Relaxed point defects in Zn2In2S5 (R3m)

Each is one defect in a periodic cell, named by the atoms that it adds and removes. Nearby atoms may have rearranged, and its site needn't be the most stable one. Unless it was free, the lattice is the bulk crystal's, which may come from another functional.

One S vacancy (In14S34Zn14, charge -2), relaxed in r2SCAN+rVV10:
62
Lattice="-9.6607 3.3466 0 -1.9321 10.0397 0 -1.9321 -1.1155 -15.1639" pbc="T T T"
Zn -7.576 8.841 -15.153
Zn -7.883 2.2 -15.14
Zn -3.709 2.181 -15.132
Zn -9.803 5.474 -15.134
Zn -5.793 5.742 -15.115
Zn -11.636 9.123 -15.129
Zn -3.882 8.924 -15.035
S -5.8 1.117 -14.54
S -9.684 7.82 -14.525
S -7.735 4.494 -14.44
S -3.872 4.474 -14.411
S -11.603 4.42 -14.203
S -5.787 7.836 -14.192
S -11.612 11.203 -14.184
In -5.644 1.076 -12.1
In -9.806 7.835 -12.078
In -3.87 4.536 -11.898
In -7.77 4.617 -11.95
S -3.727 2.203 -11.111
S -5.783 5.788 -11.086
S -7.342 2.43 -10.967
S -9.781 5.618 -11.05
S -11.619 9.083 -11.002
S -8.104 9.086 -10.875
In -1.891 0.378 -10.669
In -11.618 11.639 -10.664
In -5.724 8.304 -10.535
S -3.858 4.407 -8.159
S -5.78 1.05 -8.089
S -1.918 1.014 -8.135
S -7.735 4.417 -8.146
S -9.657 7.752 -8.098
S -11.562 11.114 -8.087
S -5.818 7.76 -7.996
Zn -3.91 2.213 -7.486
Zn -5.789 5.428 -7.477
Zn -9.585 5.56 -7.46
Zn -11.591 8.785 -7.47
Zn -7.625 2.243 -7.436
Zn -7.822 8.92 -7.373
Zn -3.839 8.852 -7.336
S -7.74 2.206 -5.035
S -3.834 2.198 -5.04
S -9.682 5.536 -5.048
S -5.804 5.555 -5.041
S -1.936 5.584 -5.038
S -7.725 8.894 -4.996
S -3.854 8.897 -5.009
In -7.749 4.431 -3.689
In -3.864 4.444 -3.717
In -9.68 7.778 -3.706
In -5.797 7.765 -3.659
In -7.73 11.152 -3.7
In -1.917 1.098 -3.64
In -11.583 11.142 -3.631
S -5.797 3.339 -2.268
S -1.932 3.348 -2.258
S -7.751 6.659 -2.26
S -5.799 10.012 -2.269
S -9.662 3.325 -2.217
S -3.868 6.669 -2.244
S -9.66 10.03 -2.249

One Zn vacancy (In14S35Zn13, charge -2), loosely relaxed in r2SCAN+rVV10:
62
Lattice="-9.6607 3.3466 0 -1.9321 10.0397 0 -1.9321 -1.1155 -15.1639" pbc="T T T"
Zn -3.865 8.924 -15.004
S -5.789 1.106 -14.551
S -3.856 4.468 -14.552
S -9.666 7.808 -14.55
S -7.746 4.457 -14.533
S -11.589 4.455 -14.176
S -5.793 7.814 -14.176
S -11.601 11.158 -14.177
In -5.672 1.021 -12.133
In -7.872 4.387 -12.108
In -3.851 4.593 -12.13
In -9.664 7.804 -12.133
S -3.868 8.91 -11.379
S -7.584 2.215 -11.067
S -5.864 5.44 -11.065
S -3.966 2.356 -11.032
S -9.546 5.671 -10.925
S -11.574 8.745 -10.918
S -7.89 8.987 -10.915
In -1.968 1.111 -10.243
In -5.801 7.776 -10.241
In -11.582 11.154 -10.237
S -5.757 1.11 -8.115
S -7.763 4.424 -8.137
S -3.883 4.513 -8.123
S -9.671 7.803 -8.09
S -1.945 1.116 -7.865
S -5.805 7.802 -7.866
S -11.603 11.154 -7.862
Zn -7.623 2.246 -7.423
Zn -3.93 2.336 -7.423
Zn -5.847 5.472 -7.42
Zn -9.577 5.619 -7.397
Zn -11.591 8.825 -7.384
Zn -7.825 8.975 -7.403
S -3.823 8.94 -5.067
S -3.843 2.236 -5.019
S -7.731 2.25 -5.024
S -9.655 5.567 -5.016
S -5.805 5.572 -5.017
S -1.921 5.595 -5
S -7.723 8.924 -5.02
In -5.716 7.845 -3.758
In -1.905 1.043 -3.689
In -7.741 4.465 -3.662
In -3.853 4.459 -3.712
In -9.657 7.798 -3.7
In -11.633 11.216 -3.68
In -7.737 11.168 -3.731
S -5.789 3.338 -2.278
S -1.92 3.322 -2.287
S -7.707 6.716 -2.293
S -3.872 6.675 -2.259
S -5.814 10.037 -2.277
S -9.667 10.058 -2.295
S -9.639 3.359 -2.176
Zn -7.906 6.585 -0.05
Zn -1.748 3.242 -0.038
Zn -5.972 3.25 -0.025
Zn -3.87 6.887 -0.009
Zn -5.614 9.936 -0.036
Zn -9.66 10.256 -0.047

One In vacancy (In13S35Zn14, charge -3), loosely relaxed in r2SCAN+rVV10:
62
Lattice="-9.6607 3.3466 0 -1.9321 10.0397 0 -1.9321 -1.1155 -15.1639" pbc="T T T"
Zn -7.736 2.23 -15.08
Zn -3.87 2.235 -15.076
Zn -9.66 5.572 -15.077
Zn -5.803 5.724 -15.085
Zn -3.982 8.835 -15.075
Zn -11.589 8.932 -15.067
Zn -7.608 8.873 -15.075
S -5.809 1.12 -14.276
S -11.599 4.45 -14.31
S -7.728 4.46 -14.29
S -3.876 4.468 -14.302
S -9.662 7.81 -14.301
S -11.591 11.16 -14.26
S -5.805 7.809 -14.177
In -1.958 0.985 -11.78
In -7.596 4.541 -11.753
In -3.983 4.557 -11.774
In -9.539 7.861 -11.772
In -5.804 0.967 -11.726
In -11.728 11.228 -11.704
S -7.468 8.761 -11.065
S -4.15 8.787 -11.056
S -5.794 5.889 -11.05
S -7.729 2.242 -10.874
S -3.873 2.265 -10.891
S -9.674 5.555 -10.899
S -11.574 8.91 -10.88
S -5.793 1.116 -8.061
S -1.926 1.12 -8.057
S -7.734 4.458 -8.051
S -3.857 4.456 -8.057
S -9.661 7.807 -8.054
S -11.582 11.154 -8.069
S -5.787 7.801 -7.985
Zn -3.854 2.231 -7.453
Zn -5.79 5.571 -7.497
Zn -11.586 8.923 -7.456
Zn -7.714 8.921 -7.501
Zn -3.853 8.924 -7.498
Zn -7.718 2.233 -7.45
Zn -9.658 5.582 -7.444
S -7.723 2.231 -4.96
S -3.861 2.233 -4.96
S -9.66 5.585 -4.956
S -5.794 5.571 -4.96
S -1.922 5.582 -4.961
S -7.733 8.928 -4.966
S -3.848 8.931 -4.969
In -5.788 7.815 -3.664
In -1.93 1.106 -3.63
In -7.722 4.467 -3.642
In -3.862 4.463 -3.646
In -9.656 7.815 -3.641
In -7.728 11.148 -3.643
In -11.598 11.16 -3.635
S -9.644 3.349 -2.178
S -5.796 3.34 -2.176
S -1.933 3.345 -2.171
S -7.724 6.697 -2.174
S -3.871 6.681 -2.186
S -9.667 10.042 -2.164
S -5.807 10.043 -2.18

One interstitial S atom (In14S36Zn14, charge -2), relaxed in r2SCAN+rVV10:
64
Lattice="-9.6607 3.3466 0 -1.9321 10.0397 0 -1.9321 -1.1155 -15.1639" pbc="T T T"
Zn -9.463 5.693 -15.127
S -5.781 1.095 -14.503
S -11.532 4.512 -14.466
S -3.861 4.5 -14.484
S -5.786 7.814 -14.494
S -11.586 11.172 -14.471
S -7.712 4.368 -14.352
S -9.717 7.879 -14.374
S -8.241 6.397 -12.214
In -5.819 1.194 -12.053
In -11.538 4.44 -12.006
In -3.738 4.464 -12.022
In -6.078 7.631 -11.995
In -11.589 11.235 -11.985
S -3.974 8.843 -11.145
S -11.442 8.964 -11.112
S -7.72 2.264 -10.988
S -3.855 2.256 -11.042
S -5.317 5.664 -10.676
S -7.38 9.306 -10.674
In -7.733 4.706 -10.475
In -9.411 7.701 -10.462
S -10.265 5.248 -10.173
S -11.652 11.133 -8.179
S -3.872 4.386 -8.055
S -5.869 7.743 -8.091
S -5.876 1.132 -8.04
S -7.729 4.468 -7.967
S -9.642 7.809 -7.961
S -2.101 0.994 -7.678
Zn -3.921 8.786 -7.469
Zn -11.7 8.956 -7.481
Zn -7.823 2.123 -7.429
Zn -3.98 2.216 -7.376
Zn -9.819 5.486 -7.386
Zn -5.69 5.585 -7.37
Zn -7.63 8.998 -7.367
S -1.932 5.545 -5.057
S -3.902 2.239 -4.981
S -7.773 2.253 -5.046
S -9.65 5.586 -5.009
S -5.824 5.564 -5.006
S -3.894 8.845 -5.018
S -7.743 8.902 -5.008
In -1.952 1.075 -3.774
In -7.742 4.455 -3.664
In -3.878 4.456 -3.706
In -9.676 7.804 -3.674
In -5.813 7.784 -3.656
In -11.622 11.134 -3.745
In -7.762 11.139 -3.733
S -9.683 3.343 -2.292
S -5.823 3.296 -2.304
S -1.939 3.319 -2.285
S -3.859 6.652 -2.271
S -5.801 10.038 -2.299
S -9.712 10.06 -2.321
S -7.745 6.686 -2.246
Zn -5.786 3.426 -0.069
Zn -9.572 10.034 -0.074
Zn -9.664 3.373 -0.038
Zn -1.897 3.366 -0.036
Zn -4.002 6.636 -0.01
Zn -5.896 9.946 -0.042

One interstitial S atom (In14S36Zn14, charge -1, atomic moments summing to 0.7 μB), relaxed in r2SCAN+rVV10:
64
Lattice="-9.6607 3.3466 0 -1.9321 10.0397 0 -1.9321 -1.1155 -15.1639" pbc="T T T"
Zn -1.95 -1.104 -15.152
Zn -9.446 5.696 -15.111
S -5.787 1.101 -14.533
S -3.844 4.5 -14.507
S -5.844 7.774 -14.514
S -11.578 11.169 -14.469
S -11.523 4.505 -14.435
S -7.667 4.403 -14.34
S -9.687 7.887 -14.347
In -5.904 1.151 -12.091
In -3.838 4.41 -12.052
S -8.617 6.189 -12.088
In -6.339 7.481 -12.095
In -1.967 1 -11.973
In -11.699 11.169 -11.986
S -4.147 8.712 -11.247
S -3.951 2.207 -11.063
S -7.812 2.143 -10.96
S -11.607 8.92 -11.03
S -5.519 5.569 -10.779
S -7.533 9.195 -10.774
In -7.859 4.556 -10.398
In -9.579 7.672 -10.39
S -10.474 5.042 -9.964
S -11.562 11.173 -8.185
S -5.776 1.181 -8.105
S -3.803 4.47 -8.13
S -5.774 7.823 -8.132
S -7.657 4.486 -7.926
S -9.584 7.848 -7.928
S -1.945 1.106 -7.739
Zn -3.822 8.806 -7.466
Zn -7.722 2.113 -7.393
Zn -3.937 2.335 -7.401
Zn -5.611 5.669 -7.409
Zn -11.653 9.011 -7.435
Zn -7.532 9.063 -7.397
Zn -9.621 5.589 -7.239
S -1.873 5.578 -5.055
S -3.835 8.935 -5.051
S -7.72 2.286 -5.036
S -3.822 2.254 -5.028
S -5.786 5.589 -5.041
S -7.709 8.933 -5.039
S -9.601 5.611 -4.939
In -11.577 11.171 -3.75
In -7.709 11.168 -3.758
In -1.911 1.113 -3.689
In -3.836 4.488 -3.749
In -5.772 7.815 -3.723
In -7.678 4.484 -3.614
In -9.622 7.85 -3.634
S -5.758 3.325 -2.313
S -9.649 3.352 -2.26
S -1.913 3.36 -2.281
S -3.827 6.69 -2.33
S -9.658 10.093 -2.318
S -5.782 10.054 -2.326
S -7.686 6.723 -2.24
Zn -5.793 3.457 -0.064
Zn -3.966 6.612 -0.078
Zn -9.546 10.029 -0.064
Zn -5.913 9.965 -0.074
Zn -1.882 3.359 -0.028

One interstitial Zn atom (In14S35Zn15, charge +2), loosely relaxed in r2SCAN+rVV10:
64
Lattice="-9.6607 3.3466 0 -1.9321 10.0397 0 -1.9321 -1.1155 -15.1639" pbc="T T T"
S -11.594 11.15 -14.567
S -5.813 1.109 -14.486
S -11.591 4.429 -14.491
S -3.85 4.468 -14.496
S -7.729 4.546 -14.285
S -9.593 7.754 -14.276
S -5.869 7.756 -14.28
Zn -7.727 6.671 -12.934
In -11.603 11.152 -12.166
In -5.739 1.078 -12.052
In -1.954 1.183 -12.06
In -3.916 4.406 -12.063
S -5.991 5.64 -11.372
S -9.488 5.681 -11.374
S -7.701 8.693 -11.378
S -7.721 1.896 -10.886
S -3.871 2.226 -10.923
S -11.868 9.056 -10.906
S -3.618 9.091 -10.908
In -7.768 4.26 -10.192
In -5.627 7.847 -10.205
In -9.799 7.905 -10.21
S -5.765 1.132 -8.209
S -1.954 1.16 -8.22
S -3.883 4.442 -8.222
S -11.59 11.166 -8.13
S -7.751 4.431 -7.816
S -9.678 7.846 -7.827
S -5.759 7.816 -7.829
Zn -3.861 2.248 -7.415
Zn -7.702 1.975 -7.306
Zn -9.837 5.52 -7.277
Zn -5.651 5.47 -7.287
Zn -2.167 5.691 -7.334
Zn -7.691 9.118 -7.292
Zn -3.645 9.095 -7.334
S -3.869 2.247 -5.054
S -7.715 2.229 -4.991
S -9.652 5.583 -4.993
S -5.804 5.585 -5.003
S -1.932 5.588 -5.022
S -7.722 8.934 -5.005
S -3.857 8.947 -5.029
In -1.951 1.125 -3.715
In -3.86 4.459 -3.717
In -9.665 7.825 -3.676
In -5.782 7.823 -3.68
In -11.596 11.164 -3.691
In -7.711 11.171 -3.682
In -7.724 4.455 -3.64
S -9.69 3.343 -2.28
S -1.935 3.346 -2.299
S -5.78 3.373 -2.265
S -7.735 6.697 -2.31
S -3.854 6.689 -2.316
S -9.64 10.034 -2.278
S -5.796 10.054 -2.306
Zn -1.928 3.338 -0.061
Zn -7.655 6.727 -0.07
Zn -3.934 6.735 -0.079
Zn -5.8 9.944 -0.067
Zn -5.781 3.505 -0.017
Zn -9.516 9.938 -0.035
Zn -2.08 9.948 -0.037

One interstitial Zn atom (In14S35Zn15, charge +1, atomic moments summing to 0.6 μB), loosely relaxed in r2SCAN+rVV10:
64
Lattice="-9.6607 3.3466 0 -1.9321 10.0397 0 -1.9321 -1.1155 -15.1639" pbc="T T T"
S -11.594 11.155 -14.613
S -5.81 1.098 -14.491
S -11.589 4.452 -14.505
S -3.863 4.465 -14.528
S -7.76 4.55 -14.263
S -5.85 7.739 -14.258
S -9.581 7.775 -14.247
Zn -7.734 6.675 -12.735
In -11.635 11.174 -12.217
In -5.64 0.923 -12.057
In -4.076 4.4 -12.104
In -11.528 4.697 -12.081
S -6.149 5.446 -11.289
S -9.54 5.887 -11.237
S -7.431 8.638 -11.247
S -3.865 2.238 -10.963
S -1.442 -0.717 -10.872
S -7.69 1.579 -10.875
S -12.278 9.244 -10.841
In -8.07 4.032 -10.258
In -5.213 7.625 -10.275
In -9.844 8.361 -10.303
S -5.768 1.138 -8.189
S -1.962 1.144 -8.179
S -3.864 4.426 -8.177
S -11.586 11.162 -8.089
S -7.772 4.401 -7.878
S -5.721 7.782 -7.896
S -9.685 7.883 -7.906
Zn -3.865 2.236 -7.415
Zn -9.808 5.554 -7.354
Zn -7.678 9.073 -7.376
Zn -7.693 2.008 -7.293
Zn -5.68 5.459 -7.339
Zn -11.783 9.009 -7.32
Zn -3.685 9.063 -7.327
S -7.711 8.93 -5.052
S -7.716 2.228 -4.974
S -3.875 2.243 -5.045
S -9.649 5.591 -5.032
S -5.816 5.575 -5.031
S -1.933 5.594 -5.006
S -3.852 8.938 -5.018
In -1.948 1.128 -3.726
In -7.725 4.465 -3.654
In -3.869 4.459 -3.716
In -9.653 7.821 -3.708
In -5.792 7.818 -3.705
In -11.596 11.164 -3.662
In -7.708 11.158 -3.68
S -1.93 3.344 -2.313
S -9.693 3.359 -2.274
S -5.78 3.374 -2.26
S -7.734 6.706 -2.31
S -3.876 6.688 -2.308
S -9.633 10.019 -2.272
S -5.792 10.04 -2.299
Zn -1.937 3.331 -0.07
Zn -3.971 6.736 -0.061
Zn -7.65 6.757 -0.06
Zn -5.778 9.92 -0.052
Zn -5.779 3.524 -0.004
Zn -9.503 9.936 -0.017
Zn -2.09 9.954 -0.02

One interstitial In atom (In15S35Zn14, charge +3), loosely relaxed in r2SCAN+rVV10:
64
Lattice="-9.6607 3.3466 0 -1.9321 10.0397 0 -1.9321 -1.1155 -15.1639" pbc="T T T"
S -11.612 11.129 -14.561
S -5.82 1.082 -14.487
S -11.61 4.434 -14.478
S -3.891 4.443 -14.493
S -7.754 4.519 -14.346
S -9.613 7.74 -14.338
S -5.879 7.749 -14.336
In -7.753 6.659 -12.908
In -11.617 11.156 -12.165
In -5.744 1.106 -12.061
In -3.894 4.384 -12.064
In -1.986 1.17 -12.049
S -5.96 5.606 -11.262
S -7.698 8.74 -11.264
S -9.542 5.662 -11.243
S -7.731 1.884 -10.891
S -3.884 2.222 -10.902
S -11.877 9.06 -10.908
S -3.62 9.089 -10.895
In -7.773 4.211 -10.115
In -5.595 7.85 -10.126
In -9.829 7.949 -10.13
S -5.786 1.124 -8.234
S -1.975 1.145 -8.237
S -3.899 4.428 -8.237
S -11.605 11.152 -8.144
S -7.772 4.417 -7.762
S -9.697 7.842 -7.772
S -5.778 7.801 -7.772
Zn -3.882 2.232 -7.428
Zn -7.715 1.953 -7.306
Zn -5.658 5.439 -7.274
Zn -9.871 5.506 -7.281
Zn -2.196 5.683 -7.326
Zn -7.707 9.132 -7.282
Zn -3.651 9.089 -7.331
S -3.894 2.238 -5.075
S -7.737 2.21 -4.995
S -9.677 5.568 -5.002
S -5.825 5.563 -5.003
S -1.955 5.583 -5.025
S -7.746 8.933 -5.007
S -3.862 8.937 -5.036
In -1.972 1.119 -3.743
In -7.753 4.436 -3.659
In -3.877 4.442 -3.737
In -9.691 7.814 -3.699
In -5.799 7.813 -3.717
In -11.61 11.15 -3.694
In -7.729 11.168 -3.697
S -9.716 3.334 -2.283
S -1.956 3.333 -2.318
S -5.799 3.365 -2.278
S -7.758 6.683 -2.348
S -3.876 6.676 -2.348
S -9.654 10.017 -2.281
S -5.812 10.046 -2.343
Zn -1.946 3.317 -0.097
Zn -7.708 6.693 -0.133
Zn -3.93 6.713 -0.135
Zn -9.609 9.939 -0.05
Zn -5.814 9.961 -0.13
Zn -2.038 9.983 -0.051
Zn -5.791 3.411 -0.047

One interstitial In atom (In15S35Zn14, charge +1), relaxed in r2SCAN+rVV10:
64
Lattice="-9.6607 3.3466 0 -1.9321 10.0397 0 -1.9321 -1.1155 -15.1639" pbc="T T T"
S -11.586 11.145 -14.616
S -5.786 1.087 -14.462
S -11.582 4.47 -14.491
S -3.878 4.46 -14.495
S -7.758 4.548 -14.313
S -5.856 7.73 -14.335
S -9.557 7.759 -14.306
In -7.697 6.696 -12.678
In -11.636 11.205 -12.225
In -4.181 4.423 -12.064
In -11.477 4.781 -12.065
In -5.589 0.878 -12.016
S -6.241 5.308 -11.095
S -9.61 6.039 -11.09
S -7.234 8.664 -11.083
S -3.846 2.258 -10.963
S -7.683 1.421 -10.86
S -10.913 2.766 -10.824
S -2.814 6.029 -10.825
In -9.855 8.623 -10.314
In -8.348 3.897 -10.249
In -5.003 7.546 -10.248
S -5.777 1.125 -8.184
S -1.966 1.139 -8.161
S -3.865 4.42 -8.175
S -11.59 11.156 -8.078
S -7.797 4.386 -7.898
S -5.708 7.771 -7.893
S -9.682 7.892 -7.925
Zn -3.876 2.225 -7.437
Zn -5.708 5.447 -7.384
Zn -9.8 5.574 -7.379
Zn -7.673 9.044 -7.395
Zn -7.692 2.029 -7.307
Zn -11.764 8.986 -7.333
Zn -3.704 9.053 -7.325
S -3.881 2.236 -5.06
S -5.821 5.548 -5.053
S -7.719 8.936 -5.057
S -7.719 2.211 -4.971
S -9.659 5.581 -5.04
S -1.936 5.59 -5.011
S -3.838 8.935 -5.016
In -5.797 7.805 -3.761
In -1.949 1.132 -3.744
In -3.871 4.445 -3.741
In -7.733 4.453 -3.679
In -9.66 7.811 -3.732
In -11.592 11.151 -3.661
In -7.709 11.155 -3.686
S -7.734 6.695 -2.35
S -1.933 3.343 -2.315
S -9.7 3.353 -2.275
S -5.778 3.373 -2.261
S -3.884 6.675 -2.347
S -9.631 10 -2.261
S -5.789 10.035 -2.337
Zn -1.934 3.337 -0.079
Zn -7.664 6.731 -0.122
Zn -3.94 6.707 -0.123
Zn -5.785 9.968 -0.111
Zn -5.75 3.461 -0.01
Zn -9.545 9.931 -0.009
Zn -2.04 9.994 -0.028

S in place of one Zn atom (In14S36Zn13, charge +4), loosely relaxed in r2SCAN+rVV10:
63
Lattice="-9.6607 3.3466 0 -1.9321 10.0397 0 -1.9321 -1.1155 -15.1639" pbc="T T T"
Zn -5.796 5.564 -15.155
Zn -7.75 8.93 -15.154
Zn -7.717 2.24 -15.144
Zn -3.908 2.23 -15.126
Zn -9.632 5.585 -15.127
Zn -11.598 8.888 -15.124
S -11.607 4.452 -14.426
S -5.809 7.804 -14.404
S -11.616 11.156 -14.428
S -5.819 1.098 -14.295
S -7.723 4.46 -14.304
S -3.878 4.458 -14.301
S -9.66 7.803 -14.296
In -1.946 1.1 -11.978
In -5.789 7.809 -11.957
In -11.608 11.168 -11.981
In -5.808 1.1 -11.796
In -7.74 4.474 -11.807
In -3.856 4.466 -11.804
In -9.664 7.809 -11.8
S -3.866 8.926 -10.907
S -7.781 2.215 -10.835
S -3.828 2.204 -10.835
S -9.724 5.551 -10.825
S -5.793 5.621 -10.829
S -7.682 8.884 -10.811
S -11.588 8.993 -10.824
S -5.916 1.138 -8.169
S -3.812 4.328 -8.159
S -7.604 4.589 -8.149
S -9.634 7.82 -8.148
S -1.951 0.768 -7.872
S -5.547 7.934 -7.875
S -11.886 11.33 -7.868
Zn -4.139 2.238 -7.284
Zn -7.539 2.491 -7.282
Zn -5.617 5.436 -7.309
S -3.866 8.919 -7.26
Zn -9.264 5.777 -7.223
Zn -11.595 8.502 -7.232
Zn -7.973 9.119 -7.241
S -3.877 8.919 -5.069
S -7.728 2.221 -4.986
S -3.861 2.227 -4.981
S -9.663 5.579 -4.971
S -5.789 5.581 -4.983
S -1.931 5.574 -4.97
S -7.723 8.927 -4.963
In -7.724 4.438 -3.664
In -1.95 1.214 -3.596
In -3.885 4.473 -3.649
In -5.884 7.745 -3.586
In -9.66 7.807 -3.642
In -11.506 11.099 -3.602
In -7.709 11.161 -3.643
S -9.709 3.32 -2.308
S -3.86 6.73 -2.259
S -5.771 10.01 -2.256
S -5.798 3.346 -2.226
S -1.957 3.393 -2.21
S -7.764 6.65 -2.207
S -9.617 10.014 -2.207
Zn -1.964 10.03 -0.051

S in place of one Zn atom (In14S36Zn13, charge +2), loosely relaxed in r2SCAN+rVV10:
63
Lattice="-9.6607 3.3466 0 -1.9321 10.0397 0 -1.9321 -1.1155 -15.1639" pbc="T T T"
Zn -11.586 8.88 -15.15
Zn -11.57 2.232 -15.094
Zn -3.877 2.253 -15.149
Zn -5.802 5.535 -15.077
Zn -9.645 5.585 -15.147
Zn -7.774 8.96 -15.074
S -11.602 4.48 -14.359
S -5.809 7.807 -14.365
S -11.557 11.128 -14.378
S -5.79 1.144 -14.274
S -7.757 4.439 -14.288
S -3.85 4.46 -14.264
S -9.673 7.793 -14.264
In -1.945 1.134 -11.923
In -5.814 7.794 -11.919
In -11.574 11.141 -11.943
In -5.799 1.124 -11.797
In -7.757 4.455 -11.813
In -3.859 4.454 -11.788
In -9.678 7.807 -11.796
S -3.859 8.919 -10.963
S -7.763 2.217 -10.806
S -3.84 2.211 -10.784
S -9.702 5.564 -10.793
S -5.81 5.587 -10.829
S -7.712 8.909 -10.819
S -11.596 8.966 -10.79
S -1.933 0.82 -8.178
S -5.701 7.838 -8.234
S -11.808 11.277 -8.188
S -5.907 1.092 -8.117
S -3.845 4.369 -8.119
S -7.676 4.526 -8.112
S -9.676 7.816 -8.08
S -3.869 8.912 -7.475
Zn -5.7 5.54 -7.38
Zn -4.077 2.218 -7.321
Zn -7.673 2.367 -7.329
Zn -9.466 5.66 -7.294
Zn -11.64 8.78 -7.317
Zn -7.763 8.957 -7.346
S -7.762 2.234 -4.98
S -3.825 2.195 -4.987
S -9.687 5.563 -4.969
S -5.765 5.626 -5
S -1.931 5.628 -4.976
S -7.673 8.914 -4.984
S -3.837 8.947 -4.676
In -7.695 4.484 -3.7
In -3.859 4.452 -3.707
In -9.647 7.817 -3.718
In -7.734 11.165 -3.702
In -1.927 1.108 -3.479
In -5.77 7.817 -3.525
In -11.594 11.166 -3.495
S -5.78 3.35 -2.258
S -1.925 3.373 -2.217
S -7.729 6.703 -2.216
S -9.644 10.016 -2.219
S -9.565 3.397 -2.141
S -3.859 6.603 -2.132
S -5.878 10.086 -2.13
Zn -5.767 3.348 -0.027

S in place of one Zn atom (In14S36Zn13, charge +3, atomic moments summing to 0.7 μB), loosely relaxed in r2SCAN+rVV10:
63
Lattice="-9.6607 3.3466 0 -1.9321 10.0397 0 -1.9321 -1.1155 -15.1639" pbc="T T T"
Zn -7.701 2.235 -15.157
Zn -3.889 2.242 -15.143
Zn -5.805 5.541 -15.13
Zn -9.634 5.59 -15.142
Zn -11.593 8.879 -15.147
Zn -7.772 8.946 -15.124
Zn -3.87 8.917 -15.148
S -11.601 4.467 -14.397
S -5.817 7.801 -14.398
S -11.585 11.138 -14.406
S -5.796 1.116 -14.278
S -7.743 4.451 -14.29
S -3.866 4.462 -14.284
S -9.67 7.799 -14.274
In -1.945 1.123 -11.961
In -5.801 7.8 -11.959
In -11.59 11.155 -11.97
In -5.805 1.116 -11.787
In -7.748 4.466 -11.8
In -3.855 4.463 -11.797
In -9.673 7.808 -11.791
S -3.866 8.925 -10.943
S -7.781 2.214 -10.81
S -3.828 2.208 -10.807
S -9.718 5.554 -10.8
S -5.798 5.613 -10.824
S -7.689 8.892 -10.813
S -11.593 8.987 -10.797
S -1.974 0.81 -8.058
S -5.917 1.124 -8.144
S -3.821 4.337 -8.134
S -7.631 4.566 -8.133
S -9.644 7.826 -8.122
S -5.63 7.874 -8.069
S -11.869 11.322 -8.051
S -3.89 8.922 -7.424
Zn -4.079 2.199 -7.313
Zn -7.615 2.437 -7.307
Zn -5.642 5.487 -7.333
Zn -7.866 9.055 -7.286
Zn -9.327 5.747 -7.246
Zn -11.61 8.591 -7.247
S -7.747 2.232 -4.985
S -3.846 2.207 -4.985
S -9.673 5.571 -4.972
S -5.776 5.602 -4.985
S -1.928 5.601 -4.964
S -7.699 8.92 -4.971
S -3.86 8.929 -4.802
In -7.709 4.462 -3.67
In -3.871 4.454 -3.671
In -9.652 7.809 -3.667
In -7.727 11.164 -3.667
In -5.816 7.785 -3.561
In -11.56 11.146 -3.555
In -1.945 1.146 -3.546
S -5.788 3.346 -2.232
S -9.639 3.362 -2.214
S -1.942 3.371 -2.217
S -7.737 6.681 -2.216
S -3.856 6.66 -2.199
S -9.64 10.018 -2.221
S -5.831 10.051 -2.193

S in place of one Zn atom (In14S36Zn13, charge +1, atomic moments summing to 0.7 μB), relaxed in r2SCAN+rVV10:
63
Lattice="-9.6607 3.3466 0 -1.9321 10.0397 0 -1.9321 -1.1155 -15.1639" pbc="T T T"
Zn -3.867 2.245 -15.162
Zn -9.65 5.579 -15.14
Zn -5.803 5.57 -15.068
Zn -11.591 8.906 -15.149
Zn -7.73 8.934 -15.078
Zn -3.888 8.913 -15.089
S -5.791 1.137 -14.299
S -7.751 4.445 -14.289
S -11.602 4.472 -14.333
S -3.853 4.454 -14.287
S -9.673 7.802 -14.288
S -11.581 11.143 -14.344
S -5.809 7.802 -14.236
In -1.926 1.136 -11.88
In -11.579 11.151 -11.89
In -5.785 1.128 -11.828
In -3.86 4.448 -11.815
In -7.734 4.463 -11.811
In -9.672 7.833 -11.818
In -5.823 7.797 -11.731
S -3.839 8.94 -10.882
S -7.732 2.225 -10.817
S -3.841 2.216 -10.786
S -5.789 5.54 -10.781
S -9.667 5.598 -10.819
S -11.604 8.951 -10.793
S -7.759 8.954 -10.781
S -5.916 7.723 -8.258
S -1.716 1.049 -8.244
S -11.556 11.33 -8.219
S -5.817 1.073 -8.087
S -3.872 4.425 -8.1
S -7.687 4.477 -8.099
S -9.703 7.849 -8.07
S -3.489 9.152 -7.548
Zn -7.615 2.324 -7.353
Zn -5.782 5.605 -7.409
Zn -9.5 5.655 -7.36
Zn -7.704 8.876 -7.4
Zn -4.049 2.28 -7.327
Zn -11.645 8.792 -7.321
S -7.78 2.21 -4.975
S -3.851 2.186 -4.981
S -9.698 5.542 -4.981
S -5.799 5.589 -4.987
S -1.965 5.608 -4.969
S -7.722 8.896 -4.982
S -3.93 8.875 -4.753
In -3.89 4.437 -3.688
In -7.725 4.455 -3.707
In -9.679 7.795 -3.721
In -7.764 11.132 -3.698
In -1.952 1.056 -3.559
In -5.827 7.785 -3.549
In -11.649 11.155 -3.545
S -5.809 3.325 -2.237
S -1.945 3.334 -2.226
S -7.765 6.674 -2.204
S -9.686 10.009 -2.214
S -9.626 3.361 -2.146
S -3.885 6.605 -2.121
S -5.878 10.062 -2.131
Zn -5.784 3.349 -0.007
